Relaxed structures: amorphous La65Nb29Hf6 oxide

A learned potential made each cell by melting and quenching, and DFT then relaxed it at 0 K.

A cell of the glass, with its volume free (Hf2La22Nb10O62), relaxed in r2SCAN+rVV10:
96
Lattice="11.3679 0 0 0 11.3679 0 0 0 11.3679" pbc="T T T"
O 8.203 7.701 0.01
O 7.613 3.716 0.22
La 0.093 7.136 0.211
Nb 7.975 5.71 0.289
O 2.704 0.154 0.413
O 8.772 0.43 0.423
O 9.853 5.377 0.407
O 5.132 8.616 0.446
O 4.597 3.802 0.621
O 2.242 7.769 0.583
La 3.803 6.056 0.664
Hf 4.029 1.915 0.789
O 10.737 9.51 0.883
La 0.393 0.347 1.128
O 10.832 2.542 1.265
La 3.329 9.497 1.455
Nb 1.027 3.821 1.612
O 2.094 2.319 1.733
La 6.858 8.238 2.013
O 6.634 10.636 2.011
O 7.657 5.87 2.196
Nb 8.375 11.264 2.201
O 2.238 5.152 2.288
O 4.952 1.683 2.516
O 10.794 7.336 2.622
O 4.791 7.194 2.712
La 6.475 3.539 2.833
O 1.178 9.958 2.813
O 10.271 0.051 2.947
O 8.78 9.42 2.902
Nb 10.765 9.172 2.981
O 7.891 1.298 3.316
O 0.034 4.191 3.3
O 3.875 9.716 3.83
La 10.251 2.25 3.94
La 9.372 5.87 4.064
La 5.55 0.182 4.171
O 8.496 3.803 4.15
O 5.049 4.903 4.251
O 6.324 9.066 4.317
Nb 4.655 7.944 4.405
La 1.94 5.244 4.634
O 3.151 3.054 4.71
O 10.974 8.994 4.855
O 2.865 7.525 4.993
O 5.888 2.527 5.137
La 1.892 9.921 5.189
O 0.971 0.882 5.382
O 11.108 5.628 5.672
O 3.654 0.31 5.796
Nb 4.864 4.037 5.868
O 5.402 7.255 5.941
Nb 2.501 1.879 5.99
O 8.337 6.821 6.062
O 6.81 0.099 6.287
O 10.049 2.41 6.257
O 1.235 3.459 6.422
La 7.424 9.169 6.459
O 3.426 5.186 6.624
La 7.715 2.444 6.677
O 6.373 4.431 7.003
Nb 10.911 4.273 7.104
O 3.916 2.671 7.232
O 1.721 8.676 7.16
O 9.039 4.563 7.33
La 10.991 7.858 7.312
La 3.689 7.322 7.592
La 10.904 0.774 7.728
O 5.416 9.261 7.723
O 9.883 10.029 7.686
Nb 7.696 6.061 7.785
La 5.031 0.212 7.86
O 1.975 1.005 7.948
O 0.374 5.563 8.209
O 5.953 6.406 8.447
O 8.192 7.791 8.444
O 6.495 2.018 8.698
O 11.302 3.061 8.668
La 2.24 3.983 8.807
O 9.096 1.48 9.235
O 3.484 10.429 9.394
O 8.088 5.223 9.551
O 3.612 5.608 9.624
O 10.96 8.073 9.603
O 7.185 10.538 9.599
Nb 2.315 0.393 9.762
La 5.739 4.139 9.798
La 6.193 8.321 9.853
O 0.439 0.082 10.075
O 3.108 2.118 10.13
La 9.549 9.699 10.052
Hf 7.367 0.981 10.248
La 9.949 3.359 10.541
O 5.619 1.281 11.138
O 1.028 4.481 11.214
O 6.087 6.067 11.223

A cell of the glass, with its volume free (Hf2La24Nb10O65), relaxed in r2SCAN+rVV10:
101
Lattice="11.6409 0 0 0 11.6409 0 0 0 11.6409" pbc="T T T"
O 11.612 3.447 0.027
O 2.447 4.437 0.106
La 7.771 5.31 0.15
O 7.674 7.718 0.144
Nb 0.725 5.2 0.171
O 0.725 7.179 0.165
O 4.678 2.022 0.312
O 9.059 10.31 0.266
La 4.441 11.213 0.463
O 3.732 7.145 0.677
La 10.032 8.183 0.658
Nb 0.377 10.97 0.708
O 10.266 5.578 0.877
O 2.006 0.105 1.059
La 10.044 2.157 1.128
O 7.911 1.043 1.316
O 6.749 3.4 1.332
La 4.431 4.16 1.57
La 5.657 8.118 1.644
O 6.032 5.847 1.849
O 10.717 0.101 1.984
O 0.294 9.442 1.981
O 6.54 10.377 2.031
Nb 8.333 10.86 2.012
La 2.099 7.846 2.134
O 0.808 5.392 2.292
O 3.807 9.502 2.376
O 8.453 5.977 2.707
O 9.197 9.206 2.695
Hf 10.409 5.246 2.944
O 9.684 3.373 3.225
O 3.323 6.042 3.19
O 2.86 3.4 3.402
La 7.242 2.052 3.481
O 8.731 0.098 3.647
Nb 6.793 5.622 3.685
O 5.159 1.234 3.899
O 5.75 4.064 3.957
Nb 2.057 4.975 4.007
O 6.14 7.301 4.118
La 11.048 10.653 4.073
O 10.506 6.834 4.2
La 4.339 10.768 4.293
O 0.059 4.604 4.629
O 1.811 11.089 4.583
La 8.535 8.083 4.661
O 1.384 6.867 4.883
O 6.533 9.858 5.168
O 7.925 5.546 5.262
La 4.262 2.812 5.434
La 10.176 2.726 5.694
O 2.936 4.84 5.746
O 9.768 9.681 5.73
O 11.357 0.718 5.773
O 7.888 2.142 5.771
Nb 11.409 6.207 5.942
O 1.81 2.503 6.014
Nb 1.687 0.641 6.061
O 3.682 0.549 6.266
O 4.135 9.268 6.253
La 3.222 7.081 6.656
O 10.034 7.212 6.774
Nb 6.015 9.152 6.791
O 10.873 4.59 7.038
O 7.788 8.354 7.094
O 5.706 4.079 7.308
O 1.029 6.529 7.379
La 7.531 5.956 7.538
O 5.496 7.411 7.659
Nb 9.672 9.158 7.655
La 7.471 1.159 7.76
O 1.523 11.56 7.773
La 1.668 4.112 7.921
O 11.454 9.567 7.894
O 9.57 1.965 8.045
O 6.019 10.529 8.046
O 8.903 10.788 8.353
La 3.528 10.629 8.454
O 3.617 5.401 8.572
O 2.764 8.361 8.797
La 11.128 0.266 8.897
O 3.468 2.776 8.961
Nb 4.954 3.9 9.012
O 0.603 2.414 9.055
O 6.32 2.51 9.432
O 8.431 5.302 9.428
La 0.53 7.843 9.409
O 9.611 8.293 9.395
La 10.18 3.789 9.465
O 0.425 5.387 9.899
La 4.281 7.128 10.15
O 3.144 0.057 10.298
La 7.423 9.688 10.272
O 5.511 4.981 10.52
O 6.535 0.09 10.855
La 2.073 2.031 10.926
O 5.2 9.212 10.919
O 0.216 9.8 10.873
O 8.625 2.892 11.051
O 11.435 0.811 11.184
Hf 6.728 2.004 11.425

A cell of the glass, with its volume free (Hf2La23Nb11O66), relaxed in r2SCAN+rVV10:
102
Lattice="11.5501 0 0 0 11.5501 0 0 0 11.5501" pbc="T T T"
O 7.475 2.268 0.132
O 5.251 6.242 0.333
La 7.447 9.599 0.317
Nb 9.195 1.618 0.414
Nb 3.203 2.714 0.422
O 10.375 6.468 0.431
O 10.923 0.528 0.728
O 1.331 2.053 0.894
O 4.954 2.696 0.921
O 9.756 3.384 1.007
La 3.601 10.221 1.037
Hf 8.909 5.375 1.132
La 2.892 6.527 1.135
La 11.426 8.603 1.235
O 7.912 7.136 1.712
O 5.49 8.539 1.673
O 2.775 3.985 1.877
La 0.314 4.074 1.856
O 6.926 4.791 1.936
O 8.605 0.888 2.082
Nb 6.047 6.591 2.077
O 2.238 8.684 2.132
Nb 0.539 0.695 2.294
O 0.929 6.307 2.277
O 5.489 11.335 2.417
La 6.536 2.074 2.472
O 2.283 0.113 2.765
O 8.033 9.645 2.936
O 11.294 10.629 2.892
O 9.914 5.405 3.053
O 4.421 6.116 3.068
O 11.377 1.938 3.441
Hf 6.045 9.689 3.445
O 11.143 8.068 3.657
O 4.767 2.422 3.841
O 6.363 7.648 3.945
La 8.833 7.558 4.046
Nb 0.441 6.369 4.15
La 9.096 11.37 4.138
La 3.401 4.102 4.212
O 0.872 4.476 4.214
O 4.16 9.516 4.427
La 1.549 9.713 4.357
O 7.946 2.036 4.78
La 4.194 0.5 4.932
La 9.504 4.081 5.006
O 1.972 7.033 5.092
O 6.608 10.732 5.105
O 7.844 5.809 5.34
La 4.434 7.34 5.315
O 10.796 6.203 5.642
O 11.041 11.402 5.558
O 2.201 11.495 5.705
O 9.249 9.324 5.754
O 5.026 5.153 6.027
O 2.884 2.724 6.07
La 0.843 1.687 6.525
Nb 7.404 1.764 6.613
O 0.445 9.065 6.648
O 8.615 0.235 6.739
O 5.602 1.382 6.783
O 10.472 3.108 6.764
O 7.472 3.699 6.91
Nb 10.582 10.198 6.907
Nb 6.937 5.716 7.026
O 6.116 7.518 7.081
La 7.293 9.613 7.101
La 0.944 6.867 7.4
La 4.306 3.643 7.751
O 8.501 6.039 7.99
O 3.018 8.182 8.193
O 10.92 0.109 8.285
O 2.539 5.324 8.363
O 9.294 9.783 8.414
O 8.122 1.919 8.484
O 5.837 5.308 8.711
La 9.466 3.841 8.776
O 7.05 11.142 8.768
O 11.423 5.274 8.93
Nb 8.922 0.253 9.036
O 1.286 2.664 9.019
O 2.395 10.851 8.976
O 0.42 8.205 9.311
La 4.787 0.272 9.366
O 5.343 2.441 9.383
Nb 1.456 4.446 9.612
Nb 2.053 9.09 9.61
La 5.146 7.554 9.654
La 9.486 7.382 9.93
O 10.037 1.815 10.093
O 7.266 8.123 10.057
La 0.799 0.623 10.345
O 3.373 3.874 10.511
O 8.355 5.074 10.742
O 5.1 10.008 10.683
La 6.155 4.068 10.832
O 3.096 8.061 10.886
O 8.588 11.487 10.852
O 3.259 0.916 11.207
O 1.338 10.041 11.291
O 1.236 5.03 11.354
O 9.605 9.021 11.502

A cell of the glass, with its volume free (Hf2La22Nb10O62), relaxed in r2SCAN+rVV10:
96
Lattice="11.2983 0 0 0 11.2983 0 0 0 11.2983" pbc="T T T"
O 4.103 10.323 0.014
O 0.044 3.297 0.145
Nb 2.18 10.378 0.175
Nb 10.665 5.211 0.269
Nb 5.643 5.815 0.415
O 7.779 2.049 0.589
Nb 9.752 2.243 0.694
O 0.317 10.284 0.713
La 2.469 3.351 0.824
O 6.838 9.748 0.956
O 1.125 5.404 1.075
O 9.181 4.142 1.164
O 2.362 8.65 1.182
O 2.276 0.793 1.384
O 4.621 2.347 1.362
O 4.042 6.276 1.527
O 10.166 6.609 1.638
Nb 9.76 8.716 1.746
La 4.625 8.738 1.873
O 6.295 5.076 2.148
O 5.767 0.291 2.203
O 9.203 10.492 2.208
O 10.361 1.599 2.301
La 6.59 2.671 2.619
O 8.237 8.168 2.719
Hf 3.824 1.016 2.781
La 1.41 6.964 2.805
Nb 7.291 10.462 2.755
O 11.234 8.732 2.922
La 0.636 11.049 3.029
La 8.418 5.789 3.087
O 3.533 10.326 3.053
O 2.872 3.857 3.181
O 7.661 0.749 3.804
La 4.497 5.489 3.933
O 6.18 9.464 3.897
O 9.889 4.146 3.993
O 3.304 7.479 4.113
O 4.889 2.038 4.215
O 2.363 0.955 4.255
O 0.838 5.731 4.706
La 9.451 1.907 4.802
O 7.243 3.664 4.906
O 10.809 0.1 4.954
O 6.578 6.366 4.965
La 2.311 3.003 5.312
La 3.575 10.097 5.348
O 9.238 6.241 5.489
O 1.315 9.334 5.479
Nb 10.668 4.931 5.575
O 11.242 3.079 5.972
O 3.444 5.031 6.047
La 7.054 8.488 5.952
O 9.278 9.36 5.962
La 6.011 2.049 6.213
Hf 7.487 5.188 6.386
La 2.142 7.019 6.435
Nb 10.984 9.986 6.354
O 4.677 8.6 6.655
O 6.523 10.949 6.676
O 3.895 2.212 7.017
O 8.688 1.317 7.123
O 9.175 4.307 7.162
O 0.326 5.609 7.236
O 11.199 0.081 7.645
O 6.285 4.104 7.623
O 3.217 10.909 7.669
O 7.584 6.8 7.754
O 11.267 8.616 7.783
Nb 7.628 0.043 8.12
O 1.679 2.699 8.13
La 10.697 2.617 8.324
La 9.975 6.686 8.319
La 3.906 4.413 8.388
O 3.195 6.826 8.496
Nb 2.795 1.23 8.58
O 8.706 9.92 8.731
La 4.185 9.074 8.843
O 6.968 1.559 9.102
O 6.206 10.294 9.329
O 4.061 1.885 9.729
La 7.554 3.821 9.668
La 10.9 10.242 9.698
O 9.734 4.567 9.834
O 1.963 9.24 9.926
O 1.697 0.477 9.985
O 9.927 1.289 10.333
O 2.75 4.665 10.302
La 7.388 8.476 10.307
O 11.206 6.598 10.357
O 5.463 4.42 10.524
La 2.252 6.846 10.649
O 5.139 7.526 10.826
La 5.764 0.699 11.046
O 7.425 6.219 11.235
O 9.524 8.703 11.159

A cell of the glass, with its volume free (Hf2La24Nb10O65), relaxed in r2SCAN+rVV10:
101
Lattice="11.3359 0 0 0 11.3359 0 0 0 11.3359" pbc="T T T"
La 6.651 1.7 0.131
La 10.287 7.162 0.217
O 5.417 4.358 0.429
La 2.806 2.779 0.541
O 2.982 5.589 0.457
O 0.533 4.826 0.64
La 5.058 6.854 0.687
O 9.74 9.281 0.734
O 9.271 5.201 0.989
O 7.482 7.303 1.012
La 2.265 9.072 1.02
O 0.482 2.183 1.134
Nb 10.436 3.563 1.053
La 7.508 9.647 1.535
O 4.803 2.046 1.68
O 4.012 10.521 1.723
O 0.648 10.796 1.67
O 7.271 3.241 1.889
Nb 5.446 3.922 2.327
O 0.295 8.081 2.316
O 9.338 0 2.433
O 3.432 7.421 2.366
O 6.428 0.329 2.496
Nb 10.573 9.832 2.472
O 3.517 4.126 2.724
La 1.725 5.712 2.678
Nb 4.504 0.491 2.866
O 10.035 3.136 2.87
O 5.881 5.684 2.897
O 2.766 1.435 2.998
La 8.271 6.21 3.089
La 0.442 1.332 3.422
O 9.022 8.571 3.43
O 6.413 8.876 3.532
La 8.012 1.841 3.737
O 10.686 5.791 3.74
O 5.68 3.015 4.091
O 1.024 3.589 4.32
O 11.092 10.284 4.277
La 4.649 7.541 4.393
O 2.741 9.37 4.535
O 8.33 4.185 4.721
O 4.327 0.289 4.824
La 3.267 2.937 4.944
Hf 10.437 4.094 4.887
O 2.133 6.528 4.924
La 11.23 7.818 5.042
Nb 7.68 9.251 4.979
O 7.817 11.078 5.046
O 9.974 1.93 5.226
O 7.034 6.569 5.173
Hf 6.403 4.531 5.518
O 4.43 5.12 5.461
O 1.61 0.929 5.725
Nb 2.485 10.548 5.88
O 9.208 8.837 6.125
O 9.849 6.125 6.244
O 6.425 9.036 6.362
O 6.643 2.561 6.479
La 10.23 11.223 6.519
La 5.808 0.35 6.748
Nb 2.76 6.095 6.661
O 4.09 7.397 6.713
O 0.899 9.734 6.661
O 10.857 3.89 6.921
O 2.672 4.257 7.027
O 0.902 6.751 7.179
O 6.598 4.991 7.414
La 7.865 6.953 7.376
O 3.579 10.206 7.377
O 8.093 0.308 7.721
O 3.889 1.693 7.668
La 8.641 2.756 7.822
Nb 10.678 5.611 7.937
La 1.333 2.605 8.125
O 10.676 1.412 8.374
La 4.902 3.538 8.651
O 9.011 4.982 8.696
La 5.041 8.277 8.73
O 2.914 6.534 8.814
La 0.68 8.712 8.776
O 10.235 7.182 9.022
O 9.941 10.129 8.994
O 5.947 10.7 8.974
O 7.54 8.569 9.116
Nb 7.996 10.368 9.167
O 0.496 4.785 9.254
La 3.559 0.009 9.59
O 7.049 2.99 9.563
O 2.846 3.93 9.781
O 5.916 6.389 9.805
O 1.721 1.463 10.105
Nb 2.018 5.633 10.218
O 1.47 10.157 10.297
O 4.581 1.804 10.451
La 7.549 5.017 10.644
La 11.028 0.47 10.701
O 1.127 7.351 10.777
O 4.154 8.726 10.782
O 8.001 11.12 10.885
O 9.487 2.654 11.098

A cell of the glass, with its volume free (Hf3La22Nb10O64), relaxed in r2SCAN+rVV10:
99
Lattice="11.5563 0 0 0 11.5563 0 0 0 11.5563" pbc="T T T"
O 9.939 1.697 0.341
O 1.563 2.159 0.252
O 4.383 2.76 0.302
O 2.21 4.618 0.305
O 5.412 11.171 0.468
La 0.911 8.865 0.648
O 5.042 5.707 0.815
O 0.318 11.21 0.783
O 7.239 2.582 1.159
O 10.854 4.316 1.199
O 8.076 10.488 1.177
Nb 9.096 3.325 1.277
Hf 2.888 6.239 1.262
O 1.115 6.841 1.927
La 9.907 0.211 1.98
La 5.194 1.463 2.025
O 6.967 7.962 1.998
O 8.402 4.99 2.118
La 1.359 3.411 2.315
La 10.298 6.521 2.315
Nb 5.705 6.68 2.269
O 4.067 7.491 2.626
O 10.299 9.07 2.617
O 9.576 2.406 2.939
O 2.847 5.032 3.07
O 1.476 9.232 3.057
O 3.136 2.005 3.261
La 7.926 9.435 3.613
O 11.449 4.821 3.676
O 5.93 5.63 3.786
O 6.134 2.596 3.901
O 11.447 11.422 3.89
Nb 11.536 9.52 4.125
O 7.938 0.234 4.284
La 7.907 4.339 4.378
O 8.285 7.222 4.553
La 2.367 7.322 4.576
O 11.193 7.317 4.723
O 5.03 11.524 4.76
La 4.126 3.829 4.862
La 2.501 0.52 5.093
Nb 6.651 1.341 5.336
O 9.718 9.58 5.336
Nb 11.372 4.867 5.498
O 4.092 8.797 5.514
La 10.046 0.963 5.579
O 1.133 9.312 5.64
O 6.762 9.364 5.607
O 11.246 3.064 5.836
O 8.126 2.413 5.882
O 3.846 5.943 5.912
La 5.975 7.003 5.973
Hf 9.601 7.586 6.008
O 2.597 2.534 6.14
O 9.679 5.456 6.108
O 6.866 4.939 6.3
O 1.271 5.573 6.342
Nb 5.054 10.193 6.275
O 5.342 2.394 6.377
O 0.693 0.421 6.581
O 6.51 0.179 6.94
O 3.691 11.128 7.271
O 7.878 7.401 7.484
La 8.11 10.098 7.647
O 9.517 0.267 7.688
La 0.964 2.357 7.843
O 10.266 8.605 7.767
La 0.684 9.962 7.861
La 8.364 4.609 8.048
O 5.735 9.348 8.008
La 2.935 5.903 8.108
O 2.227 8.111 8.311
La 5.144 1.571 8.404
O 4.945 6.92 8.585
O 10.392 3.256 8.681
O 10.269 6.216 8.94
O 7.068 2.74 9.112
Hf 6.712 7.543 9.211
O 1.669 4.161 9.344
O 0.108 0.624 9.498
O 4.345 3.91 9.461
O 2.756 1.604 9.614
La 3.79 9.037 9.621
La 9.128 1.551 9.681
Nb 10.09 7.917 9.74
O 7.32 5.827 9.82
O 8.392 8.772 9.908
O 7.294 11.327 9.881
O 11.419 9.19 10.036
La 11.157 4.721 10.495
Nb 2.993 3.254 10.602
O 2.321 10.561 10.655
O 5.931 8.657 10.787
Nb 1.237 0.492 10.933
O 8.886 3.897 10.952
La 6.379 4.059 11.012
Nb 6.843 10.27 11.344
O 2.78 7.648 11.388
O 10.557 7.14 11.467
